Relaxed point defects in ZnAsCaSr2GaO4 (P4/nmm)

Each is one defect in a periodic cell, named by the atoms that it adds and removes. Nearby atoms may have rearranged, and its site needn't be the most stable one. Unless it was free, the lattice is the bulk crystal's, which may come from another functional.

One As vacancy (As9Ca10Ga10O40Sr20Zn10, charge +1), relaxed in r2SCAN:
99
Lattice="7.6882 -3.8441 0 3.8441 7.6882 0 0 0 20.947" pbc="T T T"
Zn 6.861 -2.889 0.058
Zn 8.649 -1.126 0.052
Zn 2.753 0.961 0.058
Zn 4.807 6.886 0.056
As 8.627 0.841 1.599
As 4.704 0.991 1.604
As 8.755 4.771 1.607
As 4.831 4.918 1.6
Ca 2.923 -0.989 3.161
Ca 6.691 -0.936 3.161
Ca 10.543 2.842 3.16
Ca 2.915 2.921 3.159
Ca 6.728 2.881 3.153
O 6.744 -2.892 4.515
O 8.645 -0.981 4.507
O 2.869 0.967 4.514
O 4.814 6.745 4.508
O 4.807 -0.964 4.595
O 6.716 0.961 4.582
O 4.811 2.894 4.587
O 8.645 2.868 4.583
O 2.885 4.804 4.598
O 6.74 4.801 4.584
Ga 8.64 0.941 4.915
Ga 0.963 0.96 4.942
Ga 4.79 0.967 4.918
Ga 4.816 4.823 4.917
Ga 8.667 4.793 4.918
Sr 2.896 -0.969 6.644
Sr 6.718 -0.954 6.642
Sr 2.893 2.894 6.642
Sr 6.729 2.881 6.62
Sr 10.564 2.869 6.641
O 8.643 0.924 6.806
O 0.964 0.961 6.813
O 4.775 0.964 6.808
O 4.815 4.84 6.807
O 8.682 4.797 6.809
O 2.89 -0.964 9.169
O 6.724 -0.96 9.167
Sr 4.806 0.967 9.249
Sr 8.647 0.959 9.248
O 2.89 2.886 9.167
O 6.73 2.883 9.163
O 10.568 2.879 9.165
Sr 4.811 4.806 9.247
Sr 0.964 0.96 9.25
Sr 8.65 4.799 9.25
Sr 2.888 -0.962 11.704
Sr 6.726 -0.961 11.703
Sr 2.886 2.886 11.703
Sr 6.727 2.882 11.705
Sr 10.572 2.879 11.702
O 0.962 0.961 11.761
O 4.806 0.962 11.762
O 8.646 0.96 11.761
O 4.81 4.807 11.761
O 8.652 4.802 11.763
O 2.891 -0.965 14.126
O 6.721 -0.955 14.125
O 2.888 2.888 14.127
O 6.73 2.884 14.131
O 10.568 2.875 14.126
Sr 0.962 0.961 14.318
Sr 4.806 0.964 14.319
Sr 8.649 0.961 14.319
Sr 4.808 4.805 14.318
Sr 8.651 4.803 14.32
Ga 2.887 -0.961 16.018
Ga 6.725 -0.959 16.017
Ga 2.887 2.884 16.019
Ga 6.73 2.885 16.024
Ga 10.569 2.879 16.018
O 6.727 -2.884 16.354
O 4.806 -0.96 16.379
O 8.649 -0.962 16.358
O 2.885 0.962 16.358
O 6.727 0.961 16.376
O 4.808 2.887 16.374
O 8.651 2.879 16.375
O 2.884 4.804 16.378
O 6.732 4.807 16.376
O 4.807 6.728 16.358
Ca 8.647 0.948 17.793
Ca 0.962 0.961 17.773
Ca 4.798 0.964 17.794
Ca 4.81 4.817 17.792
Ca 8.66 4.802 17.793
As 6.739 -0.991 19.375
As 2.875 -0.935 19.376
As 2.868 2.872 19.378
As 6.725 2.882 19.364
As 10.593 2.894 19.375
Zn 4.808 -0.963 20.937
Zn 6.712 0.951 20.939
Zn 4.796 2.903 20.935
Zn 8.662 2.859 20.933
Zn 2.886 4.804 20.939
Zn 6.745 4.815 20.94

One Sr vacancy (As10Ca10Ga10O40Sr19Zn10, charge -2), loosely relaxed in r2SCAN:
99
Lattice="7.6882 -3.8441 0 3.8441 7.6882 0 0 0 20.947" pbc="T T T"
As 0.959 0.959 1.592
As 4.812 0.961 1.587
As 8.652 0.962 1.588
As 4.805 4.803 1.585
As 8.644 4.808 1.589
Ca 2.896 -0.97 3.199
Ca 6.717 -0.955 3.198
Ca 2.893 2.894 3.197
Ca 6.729 2.882 3.197
Ca 10.565 2.872 3.199
O 6.721 -2.889 4.543
O 8.646 -0.954 4.543
O 2.894 0.966 4.541
O 4.813 6.719 4.545
O 4.807 -0.963 4.619
O 6.716 0.967 4.596
O 4.814 2.895 4.602
O 8.643 2.868 4.601
O 2.885 4.805 4.616
O 6.742 4.796 4.599
Ga 0.965 0.962 4.928
Ga 4.798 0.96 4.973
Ga 8.649 0.95 4.972
Ga 4.809 4.813 4.972
Ga 8.66 4.801 4.976
Sr 6.728 2.881 6.695
Sr 6.764 -1.014 6.771
Sr 2.849 -0.909 6.772
O 8.613 0.904 6.843
O 0.964 0.962 6.785
O 4.752 0.998 6.844
Sr 2.835 2.847 6.773
Sr 10.625 2.917 6.769
O 8.705 4.765 6.846
O 4.846 4.859 6.843
O 3.103 -1.169 9.197
O 6.509 -0.755 9.198
O 10.371 2.665 9.195
O 6.727 2.875 9.187
O 3.095 3.1 9.201
Sr 8.64 0.895 9.266
Sr 4.738 0.971 9.262
Sr 8.709 4.789 9.269
Sr 4.823 4.875 9.262
Sr 6.813 -1.069 11.617
Sr 2.803 -0.859 11.615
Sr 2.772 2.797 11.618
Sr 10.673 2.97 11.612
Sr 6.734 2.889 11.651
O 8.57 0.871 11.784
O 4.719 1.043 11.781
O 8.739 4.731 11.784
O 4.881 4.893 11.782
O 0.962 0.956 11.946
O 2.919 -0.97 14.094
O 6.692 -0.951 14.093
O 10.562 2.849 14.091
O 2.894 2.918 14.094
O 6.727 2.882 14.091
Sr 4.795 0.962 14.245
Sr 8.649 0.952 14.245
Sr 4.809 4.813 14.245
Sr 8.656 4.803 14.244
Sr 0.964 0.963 14.343
Ga 2.896 -0.968 15.978
Ga 6.716 -0.954 15.977
Ga 2.89 2.895 15.978
Ga 6.728 2.883 15.976
Ga 10.564 2.872 15.974
O 6.727 -2.887 16.323
O 8.645 -0.962 16.328
O 2.883 0.966 16.326
O 6.726 0.963 16.337
O 4.808 2.885 16.342
O 8.647 2.881 16.342
O 6.729 4.802 16.337
O 4.81 6.728 16.326
O 4.806 -0.96 16.369
O 2.883 4.806 16.364
Ca 0.961 0.961 17.768
Ca 4.804 0.966 17.764
Ca 8.645 0.96 17.762
Ca 4.81 4.808 17.762
Ca 8.651 4.8 17.762
As 2.879 -0.956 19.316
As 6.732 -0.964 19.319
As 2.885 2.879 19.317
As 6.73 2.886 19.315
As 10.57 2.883 19.318
Zn 6.728 -2.884 20.941
Zn 4.806 -0.96 20.932
Zn 8.65 -0.964 20.942
Zn 2.881 0.963 20.942
Zn 6.73 0.961 20.931
Zn 4.809 2.884 20.935
Zn 8.648 2.884 20.938
Zn 2.884 4.802 20.931
Zn 6.726 4.809 20.932
Zn 4.803 6.728 20.94

One Ca vacancy (As10Ca9Ga10O40Sr20Zn10, charge -2), loosely relaxed in r2SCAN:
99
Lattice="7.6882 -3.8441 0 3.8441 7.6882 0 0 0 20.947" pbc="T T T"
Zn 4.806 -0.96 0.004
Zn 6.703 0.951 0.014
Zn 4.793 2.909 0.016
Zn 8.663 2.857 0.014
Zn 2.883 4.805 0.002
Zn 6.753 4.819 0.013
As 8.638 0.942 1.646
As 0.962 0.963 1.643
As 4.784 0.972 1.646
As 4.817 4.825 1.647
As 8.669 4.792 1.645
Ca 2.887 -0.961 3.119
Ca 6.723 -0.961 3.12
Ca 2.882 2.887 3.119
Ca 6.727 2.883 3.118
Ca 10.571 2.88 3.119
O 6.728 -2.884 4.602
O 4.805 -0.961 4.61
O 8.647 -0.961 4.609
O 2.882 0.962 4.601
O 6.725 0.96 4.602
O 4.804 2.885 4.606
O 8.649 2.881 4.606
O 2.883 4.806 4.603
O 6.728 4.805 4.6
O 4.807 6.728 4.608
Ga 0.962 0.961 4.911
Ga 4.803 0.962 4.907
Ga 8.647 0.961 4.908
Ga 4.806 4.806 4.907
Ga 8.65 4.802 4.907
Sr 2.883 -0.96 6.596
Sr 6.727 -0.964 6.598
Sr 2.883 2.883 6.593
Sr 6.726 2.884 6.59
Sr 10.572 2.884 6.595
O 0.963 0.962 6.818
O 4.805 0.962 6.814
O 8.646 0.963 6.815
O 4.806 4.805 6.816
O 8.649 4.801 6.814
O 2.884 -0.962 9.169
O 6.724 -0.958 9.17
Sr 0.959 0.963 9.238
Sr 4.797 0.959 9.236
Sr 8.651 0.963 9.236
O 2.88 2.891 9.164
O 6.726 2.884 9.164
O 10.576 2.874 9.167
Sr 4.804 4.804 9.24
Sr 8.658 4.807 9.235
Sr 6.734 -0.981 11.738
Sr 2.875 -0.944 11.739
O 8.629 0.942 11.73
O 4.795 0.987 11.728
Sr 2.871 2.866 11.731
Sr 6.729 2.885 11.722
Sr 10.58 2.901 11.736
O 4.824 4.821 11.734
O 8.659 4.783 11.726
O 0.961 0.962 11.753
O 2.958 -1.014 14.113
O 6.652 -0.905 14.115
O 10.512 2.805 14.116
O 6.726 2.884 14.136
O 2.94 2.96 14.115
Sr 4.814 0.951 14.354
Sr 8.65 0.969 14.358
Sr 4.802 4.8 14.361
Sr 8.64 4.814 14.353
Sr 0.956 0.959 14.549
Ga 6.726 -0.977 16.039
Ga 2.881 -0.945 16.036
Ga 2.865 2.883 16.039
Ga 10.587 2.883 16.041
Ga 6.726 2.883 16.052
O 6.617 -2.897 16.17
O 8.633 -0.855 16.171
O 2.989 0.976 16.167
O 4.819 6.622 16.173
O 4.803 -0.96 16.433
O 6.672 0.967 16.385
O 8.642 2.83 16.39
O 4.81 2.935 16.388
O 2.882 4.805 16.431
O 6.781 4.798 16.384
Ca 8.634 0.901 17.79
Ca 4.744 0.973 17.79
Ca 8.708 4.794 17.789
Ca 4.818 4.864 17.789
As 2.877 -0.955 19.372
As 6.733 -0.961 19.372
As 2.876 2.872 19.372
As 6.731 2.884 19.383
As 10.573 2.893 19.371
Zn 6.742 -2.881 20.937
Zn 8.648 -0.976 20.937
Zn 2.866 0.961 20.937
Zn 4.804 6.741 20.937

One Zn vacancy (As10Ca10Ga10O40Sr20Zn9, charge -2), relaxed in r2SCAN:
99
Lattice="7.6882 -3.8441 0 3.8441 7.6882 0 0 0 20.947" pbc="T T T"
Zn 8.802 -1.096 -0.001
Zn 4.652 -0.827 -0.002
Zn 4.67 2.73 0.002
Zn 8.648 2.882 -0.001
Zn 4.938 6.881 0.003
Zn 6.726 -2.841 0.083
Zn 6.727 0.917 0.083
As 4.805 4.805 1.548
As 8.702 0.944 1.586
As 8.595 4.821 1.585
As 0.976 0.97 1.672
As 4.787 0.951 1.67
Ca 6.726 -0.961 3.083
Ca 2.87 -0.95 3.069
Ca 2.894 2.871 3.069
Ca 6.722 2.864 3.079
Ca 10.574 2.901 3.079
O 6.713 -2.881 4.619
O 4.799 -0.968 4.602
O 8.653 -0.955 4.602
O 2.882 0.961 4.604
O 6.74 0.958 4.618
O 4.806 2.886 4.6
O 8.648 2.883 4.588
O 2.889 4.808 4.582
O 6.719 4.802 4.581
O 4.803 6.724 4.6
Ga 0.956 0.964 4.872
Ga 4.808 0.958 4.872
Ga 8.66 0.963 4.902
Ga 4.804 4.805 4.901
Ga 8.636 4.802 4.902
Sr 2.881 -0.952 6.557
Sr 6.726 -0.962 6.558
Sr 2.883 2.873 6.557
Sr 6.721 2.876 6.565
Sr 10.575 2.89 6.565
O 0.961 0.961 6.804
O 4.804 0.96 6.804
O 8.667 0.97 6.818
O 4.804 4.805 6.817
O 8.629 4.795 6.818
O 2.877 -0.953 9.187
O 6.726 -0.96 9.183
Sr 0.954 0.964 9.22
Sr 4.807 0.96 9.221
Sr 8.656 0.951 9.223
O 2.885 2.873 9.186
O 6.73 2.877 9.187
O 10.57 2.887 9.188
Sr 4.804 4.802 9.225
Sr 8.642 4.814 9.224
Sr 2.885 -0.968 11.728
Sr 6.726 -0.964 11.722
Sr 2.882 2.889 11.726
Sr 6.717 2.88 11.724
Sr 10.576 2.887 11.725
O 0.97 0.961 11.761
O 4.797 0.959 11.762
O 8.648 0.963 11.76
O 4.804 4.807 11.763
O 8.646 4.8 11.76
O 2.881 -0.962 14.144
O 6.726 -0.961 14.13
O 2.883 2.883 14.143
O 6.733 2.864 14.129
O 10.564 2.9 14.129
Sr 0.969 0.962 14.39
Sr 4.794 0.959 14.391
Sr 8.656 0.956 14.382
Sr 4.804 4.804 14.389
Sr 8.641 4.809 14.382
Ga 6.726 -0.961 16.046
Ga 6.728 2.871 16.046
Ga 10.568 2.895 16.046
Ga 2.879 -0.965 16.076
Ga 2.885 2.887 16.075
O 2.882 0.961 16.334
O 2.885 4.818 16.324
O 6.723 4.792 16.324
O 6.723 -2.877 16.358
O 4.807 -0.963 16.354
O 8.645 -0.96 16.354
O 6.729 0.954 16.358
O 4.81 2.878 16.354
O 8.648 2.883 16.362
O 4.798 6.732 16.354
Ca 0.97 0.97 17.878
Ca 4.794 0.951 17.878
Ca 8.668 0.956 17.868
Ca 4.804 4.805 17.865
Ca 8.628 4.809 17.868
As 2.874 -0.941 19.279
As 2.89 2.864 19.278
As 6.727 -0.961 19.399
As 6.712 2.829 19.361
As 10.585 2.936 19.361
Zn 2.925 4.806 20.864
Zn 6.683 4.804 20.864

One Ga vacancy (As10Ca10Ga9O40Sr20Zn10, charge -3), loosely relaxed in r2SCAN:
99
Lattice="7.6882 -3.8441 0 3.8441 7.6882 0 0 0 20.947" pbc="T T T"
As 0.963 0.959 1.505
As 4.812 0.951 1.513
As 8.659 0.96 1.513
As 4.799 4.802 1.515
As 8.647 4.812 1.513
Ca 6.729 2.882 3.161
Ca 6.785 -1.056 3.28
Ca 2.831 -0.868 3.279
Ca 2.791 2.826 3.279
Ca 10.668 2.937 3.278
O 6.679 0.991 4.534
O 8.619 2.831 4.538
O 4.839 2.934 4.54
O 6.782 4.773 4.536
O 6.586 -2.919 4.576
O 8.618 -0.817 4.58
O 3.031 0.994 4.576
O 4.842 6.583 4.578
O 4.808 -0.962 4.662
O 2.885 4.805 4.657
Ga 4.844 0.968 4.963
Ga 8.644 0.997 4.965
Ga 4.816 4.769 4.964
Ga 8.617 4.795 4.963
Sr 6.896 -1.151 6.49
Sr 2.717 -0.771 6.492
Sr 2.694 2.713 6.492
Sr 10.764 3.047 6.491
Sr 6.728 2.88 6.623
O 4.81 1.048 6.864
O 8.562 0.964 6.865
O 8.649 4.714 6.864
O 4.896 4.801 6.863
O 0.961 0.96 7.084
Sr 4.818 0.932 9.204
Sr 8.682 0.966 9.205
O 6.732 2.883 9.242
Sr 4.775 4.793 9.202
Sr 8.642 4.834 9.207
O 6.693 -0.977 9.285
O 2.919 -0.95 9.291
Sr 0.963 0.957 9.337
O 10.582 2.847 9.288
O 2.87 2.912 9.288
Sr 2.889 -0.984 11.728
Sr 6.723 -0.944 11.723
Sr 2.907 2.887 11.725
Sr 6.724 2.878 11.696
Sr 10.556 2.878 11.724
O 4.805 0.962 11.818
O 8.644 0.963 11.819
O 4.813 4.803 11.817
O 8.648 4.794 11.82
O 0.964 0.962 11.884
O 2.894 -0.967 14.144
O 6.72 -0.959 14.143
O 2.889 2.889 14.143
O 6.73 2.881 14.133
O 10.567 2.871 14.143
Sr 4.807 0.96 14.339
Sr 8.649 0.959 14.341
Sr 4.808 4.802 14.338
Sr 8.651 4.802 14.341
Sr 0.963 0.959 14.354
Ga 2.888 -0.963 16.04
Ga 6.727 -0.962 16.041
Ga 2.886 2.883 16.038
Ga 6.73 2.881 16.032
Ga 10.571 2.878 16.039
O 6.727 -2.887 16.334
O 8.65 -0.963 16.34
O 2.886 0.961 16.335
O 6.728 0.961 16.334
O 4.809 2.882 16.34
O 8.65 2.88 16.342
O 2.885 4.803 16.345
O 6.73 4.802 16.334
O 4.808 6.724 16.339
O 4.807 -0.962 16.352
Ca 0.963 0.959 17.802
Ca 4.808 0.961 17.803
Ca 8.649 0.961 17.803
Ca 4.809 4.802 17.803
Ca 8.65 4.801 17.804
As 2.888 -0.964 19.242
As 6.728 -0.963 19.241
As 2.883 2.885 19.242
As 6.725 2.881 19.25
As 10.577 2.883 19.242
Zn 6.727 -2.886 20.888
Zn 4.807 -0.965 20.891
Zn 8.648 -0.958 20.889
Zn 2.889 0.962 20.887
Zn 6.73 0.956 20.894
Zn 4.802 2.88 20.896
Zn 8.655 2.884 20.893
Zn 2.885 4.805 20.888
Zn 6.725 4.806 20.893
Zn 4.81 6.723 20.889

One interstitial O atom (As10Ca10Ga10O41Sr20Zn10, charge -2), loosely relaxed in r2SCAN:
101
Lattice="7.6882 -3.8441 0 3.8441 7.6882 0 0 0 20.947" pbc="T T T"
As 0.961 0.964 1.589
As 4.81 0.956 1.589
As 8.65 0.955 1.587
As 4.806 4.805 1.599
As 8.652 4.812 1.587
Ca 6.723 2.882 3.144
Ca 10.579 2.884 3.145
Ca 2.893 -0.964 3.155
Ca 6.73 -0.961 3.158
Ca 2.877 2.886 3.155
O 6.743 -2.886 4.546
O 2.885 0.961 4.525
O 6.715 0.964 4.545
O 4.803 2.885 4.544
O 8.651 2.883 4.512
O 4.812 6.726 4.544
O 4.815 -0.967 4.58
O 8.644 -0.955 4.58
O 2.877 4.809 4.558
O 6.738 4.8 4.555
Ga 0.976 0.958 4.93
Ga 4.794 0.964 4.93
Ga 8.638 0.975 4.913
Ga 4.807 4.805 4.903
Ga 8.664 4.791 4.912
Sr 2.897 -1.004 6.667
Sr 6.729 -0.96 6.659
Sr 2.875 2.927 6.668
Sr 6.711 2.892 6.667
Sr 10.591 2.874 6.665
O 0.976 0.949 6.813
O 4.794 0.973 6.812
O 8.597 1.013 6.784
O 4.809 4.807 6.77
O 8.705 4.753 6.782
O 2.947 -1.434 9.001
O 2.831 3.366 8.999
O 6.727 -0.964 9.155
Sr 8.632 0.996 9.229
O 6.735 2.846 9.157
O 10.568 2.922 9.158
Sr 4.81 4.809 9.219
Sr 8.662 4.763 9.224
Sr 4.855 0.933 9.322
Sr 0.911 0.992 9.323
O 2.882 0.96 10.451
Sr 2.85 -1.003 11.591
Sr 2.911 2.929 11.586
Sr 6.732 -0.958 11.71
Sr 6.763 2.897 11.695
Sr 10.54 2.868 11.697
O 8.686 0.974 11.766
O 4.806 4.803 11.769
O 8.615 4.797 11.762
O 0.485 0.908 11.913
O 5.277 1.015 11.913
O 2.898 -0.948 14.092
O 10.522 2.831 14.142
O 2.874 2.874 14.09
O 6.775 2.934 14.142
O 6.727 -0.961 14.151
Sr 0.914 0.949 14.246
Sr 4.856 0.971 14.248
Sr 8.639 0.948 14.256
Sr 4.808 4.809 14.256
Sr 8.656 4.818 14.255
Ga 6.728 -0.96 16.019
Ga 2.886 -0.949 15.971
Ga 2.882 2.871 15.97
Ga 6.741 2.896 16.015
Ga 10.558 2.871 16.016
O 4.81 2.89 16.337
O 4.802 6.721 16.338
O 6.723 -2.89 16.359
O 4.805 -0.957 16.37
O 8.651 -0.965 16.367
O 2.884 0.962 16.37
O 6.733 0.969 16.361
O 8.65 2.883 16.412
O 2.88 4.79 16.365
O 6.732 4.821 16.365
Ca 0.965 0.955 17.756
Ca 4.804 0.969 17.756
Ca 8.654 0.952 17.773
Ca 4.806 4.806 17.755
Ca 8.646 4.815 17.774
As 2.877 -0.958 19.329
As 6.731 -0.961 19.32
As 2.893 2.881 19.328
As 6.727 2.887 19.334
As 10.575 2.88 19.333
Zn 6.73 -2.88 20.931
Zn 4.807 -0.959 20.924
Zn 8.652 -0.963 20.926
Zn 2.886 0.961 20.937
Zn 6.728 0.958 20.93
Zn 4.808 2.884 20.941
Zn 8.651 2.884 20.94
Zn 2.887 4.8 20.936
Zn 6.726 4.811 20.937
Zn 4.805 6.726 20.941

One interstitial As atom (As11Ca10Ga10O40Sr20Zn10, charge +1), loosely relaxed in r2SCAN:
101
Lattice="7.6882 -3.8441 0 3.8441 7.6882 0 0 0 20.947" pbc="T T T"
Zn 8.659 2.933 0.076
Zn 2.799 4.822 0.135
As 2.412 0.093 1.3
As 4.801 1.032 1.505
As 8.484 1.01 1.616
As 4.775 4.939 1.559
As 8.641 4.908 1.606
As 8.192 -2.547 1.788
Ca 2.782 2.898 3.214
Ca 6.677 2.925 3.238
Ca 10.53 2.911 3.216
Ca 6.606 -0.867 3.354
Ca 2.918 -1.116 3.568
O 2.833 0.967 4.647
O 4.719 2.901 4.567
O 8.622 2.887 4.599
O 2.828 4.813 4.594
O 6.681 -2.883 4.723
O 8.582 -0.93 4.721
O 6.66 1.025 4.693
O 4.759 6.708 4.711
O 4.788 -0.962 4.834
O 6.692 4.718 4.812
Ga 0.91 0.97 5.01
Ga 4.743 1.018 5.049
Ga 8.613 0.99 5.007
Ga 4.718 4.781 5.037
Ga 8.643 4.755 5.095
Sr 6.706 -0.956 6.721
Sr 2.814 2.886 6.72
Sr 6.694 2.878 6.734
Sr 10.558 2.877 6.726
Sr 2.842 -0.96 6.776
O 0.949 0.957 6.898
O 4.736 1.037 6.916
O 8.625 1.006 6.889
O 4.706 4.769 6.908
O 8.635 4.742 6.955
O 2.87 -0.975 9.222
O 6.712 -0.957 9.21
O 2.845 2.882 9.22
O 6.706 2.872 9.224
O 10.575 2.875 9.223
Sr 0.945 0.958 9.306
Sr 4.798 0.962 9.312
Sr 8.645 0.957 9.3
Sr 4.784 4.78 9.31
Sr 8.649 4.788 9.329
Sr 2.891 -0.977 11.719
Sr 6.742 -0.973 11.707
Sr 2.885 2.865 11.712
Sr 6.737 2.864 11.708
Sr 10.589 2.863 11.712
O 0.98 0.941 11.781
O 4.815 0.934 11.784
O 8.672 0.944 11.776
O 4.825 4.78 11.785
O 8.667 4.79 11.797
O 2.901 -0.966 14.116
O 6.8 -0.982 14.088
O 2.917 2.848 14.101
O 6.765 2.826 14.082
O 10.629 2.843 14.091
Sr 1.004 0.927 14.292
Sr 4.834 0.929 14.288
Sr 8.688 0.932 14.285
Sr 4.85 4.777 14.29
Sr 8.686 4.786 14.293
Ga 2.933 -0.993 16.01
Ga 6.787 -0.991 15.966
Ga 6.778 2.848 15.956
Ga 10.625 2.842 15.964
Ga 2.921 2.853 15.978
O 6.792 -2.921 16.295
O 4.874 -0.99 16.256
O 8.694 -0.99 16.335
O 2.929 0.939 16.347
O 6.788 0.938 16.313
O 4.851 2.844 16.312
O 8.705 2.843 16.296
O 2.932 4.771 16.317
O 6.781 4.755 16.251
O 4.845 6.689 16.347
Ca 0.998 0.929 17.715
Ca 4.895 0.931 17.674
Ca 8.684 0.948 17.715
Ca 4.863 4.749 17.686
Ca 8.736 4.742 17.674
As 3.071 -1.168 19.039
As 6.785 -0.979 19.224
As 10.552 2.839 19.323
As 6.788 2.918 19.292
As 2.89 3.026 19.294
Zn 3.115 0.908 20.182
Zn 4.919 6.507 20.509
Zn 6.758 0.97 20.749
Zn 6.748 -2.91 20.821
Zn 4.916 -0.992 20.84
Zn 8.631 -0.922 20.904
Zn 4.828 2.971 20.894
Zn 6.786 4.79 20.941

One interstitial As atom (As11Ca10Ga10O40Sr20Zn10, charge +3), relaxed in r2SCAN:
101
Lattice="7.6882 -3.8441 0 3.8441 7.6882 0 0 0 20.947" pbc="T T T"
Zn 4.858 -1.003 0.002
As 2.815 2.929 1.028
As 0.972 0.943 1.497
As 8.555 0.877 1.473
As 4.908 1.027 1.504
As 4.793 4.849 1.501
As 8.652 4.785 1.627
Ca 6.746 -0.989 3.256
Ca 2.913 -0.944 3.259
Ca 6.716 2.899 3.262
Ca 10.558 2.857 3.261
Ca 2.905 2.868 3.646
O 6.733 -2.913 4.592
O 4.835 -0.968 4.592
O 6.737 0.953 4.576
O 8.634 2.873 4.589
O 6.735 4.825 4.591
O 4.813 6.723 4.562
O 8.621 -0.977 4.72
O 2.901 0.912 4.726
O 4.857 2.885 4.735
O 2.883 4.837 4.716
Ga 0.942 0.919 5.049
Ga 8.623 0.976 5.05
Ga 4.839 4.837 5.049
Ga 8.657 4.797 4.992
Ga 4.852 0.925 5.052
Sr 2.908 -0.961 6.751
Sr 6.738 -0.986 6.751
Sr 2.889 2.878 6.825
Sr 6.729 2.897 6.751
Sr 10.557 2.875 6.752
O 0.941 0.915 6.904
O 4.852 0.927 6.907
O 8.62 0.981 6.905
O 4.835 4.847 6.904
O 8.654 4.799 6.86
O 2.895 -0.959 9.215
O 6.734 -0.973 9.214
O 2.886 2.881 9.222
O 6.724 2.891 9.213
O 10.562 2.876 9.215
Sr 0.948 0.946 9.315
Sr 4.819 0.949 9.316
Sr 8.637 0.973 9.318
Sr 4.819 4.818 9.316
Sr 8.652 4.803 9.302
Sr 2.884 -0.958 11.705
Sr 6.729 -0.965 11.706
Sr 2.882 2.885 11.703
Sr 6.725 2.887 11.705
Sr 10.564 2.881 11.705
O 0.957 0.964 11.783
O 4.801 0.958 11.785
O 8.647 0.964 11.785
O 4.807 4.805 11.784
O 8.647 4.807 11.784
O 6.757 -0.953 14.102
O 2.872 -0.927 14.1
O 2.881 2.884 14.108
O 6.692 2.879 14.101
O 10.574 2.853 14.101
Sr 0.95 0.954 14.256
Sr 4.812 0.956 14.257
Sr 8.637 0.968 14.257
Sr 4.808 4.815 14.257
Sr 8.647 4.807 14.259
Ga 6.734 -0.959 15.965
Ga 2.876 -0.948 15.962
Ga 2.882 2.885 15.963
Ga 6.714 2.883 15.964
Ga 10.568 2.874 15.962
O 6.729 -2.884 16.302
O 4.801 -0.953 16.301
O 6.723 0.962 16.338
O 8.643 2.878 16.303
O 6.715 4.809 16.302
O 4.801 6.73 16.341
O 8.657 -0.957 16.391
O 2.879 0.974 16.39
O 4.792 2.885 16.395
O 2.882 4.796 16.392
Ca 8.641 4.805 17.632
Ca 4.816 0.948 17.686
Ca 0.947 0.951 17.686
Ca 8.63 0.978 17.688
Ca 4.817 4.824 17.69
As 2.929 -1.052 19.215
As 6.594 -1.013 19.176
As 6.83 2.93 19.197
As 10.543 2.996 19.194
As 2.882 2.889 19.423
Zn 8.329 -1.032 20.734
Zn 6.716 0.952 20.679
Zn 2.883 5.098 20.746
Zn 4.825 6.746 20.744
Zn 2.955 0.697 20.789
Zn 5.109 2.933 20.809
Zn 6.653 -2.929 20.91
Zn 8.615 2.908 20.913
Zn 6.803 4.846 20.91

One interstitial As atom (As11Ca10Ga10O40Sr20Zn10, charge -1), loosely relaxed in r2SCAN:
101
Lattice="7.6882 -3.8441 0 3.8441 7.6882 0 0 0 20.947" pbc="T T T"
Zn 6.764 -2.884 0.016
Zn 8.687 -0.968 0.01
Zn 2.918 0.962 0.011
Zn 4.846 2.883 0.005
Zn 8.691 2.891 0.004
Zn 6.763 4.81 0.006
Zn 4.846 6.734 0.011
As 0.997 0.961 1.621
As 4.844 0.959 1.601
As 8.687 0.966 1.596
As 4.832 4.806 1.603
As 8.679 4.806 1.609
Ca 2.92 -0.965 3.09
Ca 6.741 -0.956 3.087
Ca 2.917 2.899 3.091
Ca 6.754 2.881 3.106
Ca 10.593 2.871 3.09
O 6.743 -2.887 4.496
O 4.83 -0.96 4.546
O 8.666 -0.952 4.489
O 2.915 0.97 4.481
O 6.741 0.96 4.53
O 4.832 2.894 4.532
O 8.674 2.869 4.528
O 2.91 4.805 4.546
O 6.759 4.804 4.519
O 4.835 6.72 4.499
Ga 0.987 0.964 4.778
Ga 4.819 0.972 4.848
Ga 8.673 4.795 4.845
Ga 8.666 0.952 4.853
Ga 4.841 4.811 4.859
Sr 2.928 -0.963 6.545
Sr 6.714 -0.942 6.541
Sr 10.571 2.854 6.526
O 0.992 0.968 6.648
Sr 2.923 2.903 6.552
Sr 6.745 2.874 6.586
O 8.659 0.936 6.746
O 4.806 0.976 6.74
O 8.679 4.784 6.734
O 4.852 4.826 6.752
Sr 0.895 0.96 8.951
O 10.569 2.854 9.043
O 2.938 -0.984 9.071
O 6.723 -0.956 9.062
O 2.958 2.933 9.084
O 6.739 2.859 9.081
Sr 8.66 0.919 9.18
Sr 4.774 0.974 9.174
Sr 8.695 4.779 9.169
Sr 4.844 4.858 9.188
O 8.429 4.65 11.627
Sr 3.036 -1.173 11.692
Sr 6.698 -0.741 11.705
O 4.807 1.012 11.701
O 8.625 0.998 11.714
Sr 10.446 2.78 11.702
Sr 6.737 2.861 11.658
Sr 3.094 3.049 11.7
O 4.905 4.741 11.725
As 1.064 0.955 11.775
O 7.182 -2.837 12.735
O 6.78 2.869 14.132
O 3.061 -1.046 14.165
O 6.613 -0.642 14.201
O 10.558 2.561 14.188
O 2.982 2.986 14.174
Sr 8.903 4.786 14.155
Sr 8.657 0.921 14.314
Sr 4.776 1.015 14.297
Sr 4.904 4.825 14.308
Sr 1.05 0.956 14.587
Ga 2.998 -1.007 16.041
Ga 6.73 -0.889 16.047
Ga 10.604 2.806 16.038
Ga 6.797 2.885 16.016
Ga 2.955 2.933 16.058
O 6.777 -2.892 16.273
O 8.678 -0.956 16.368
O 2.94 0.971 16.38
O 4.869 2.901 16.392
O 8.707 2.864 16.41
O 6.794 4.788 16.432
O 4.875 6.716 16.362
O 4.862 -0.949 16.521
O 6.775 1.004 16.507
O 2.939 4.785 16.569
Ca 1.002 0.958 17.807
Ca 4.844 0.995 17.826
Ca 8.682 0.958 17.845
Ca 4.888 4.806 17.826
Ca 8.728 4.781 17.777
As 2.922 -0.954 19.359
As 6.775 -0.977 19.358
As 2.919 2.872 19.36
As 6.775 2.893 19.365
As 10.622 2.897 19.357
Zn 4.847 -0.964 20.942
Zn 6.765 0.962 20.941
Zn 2.921 4.806 20.935
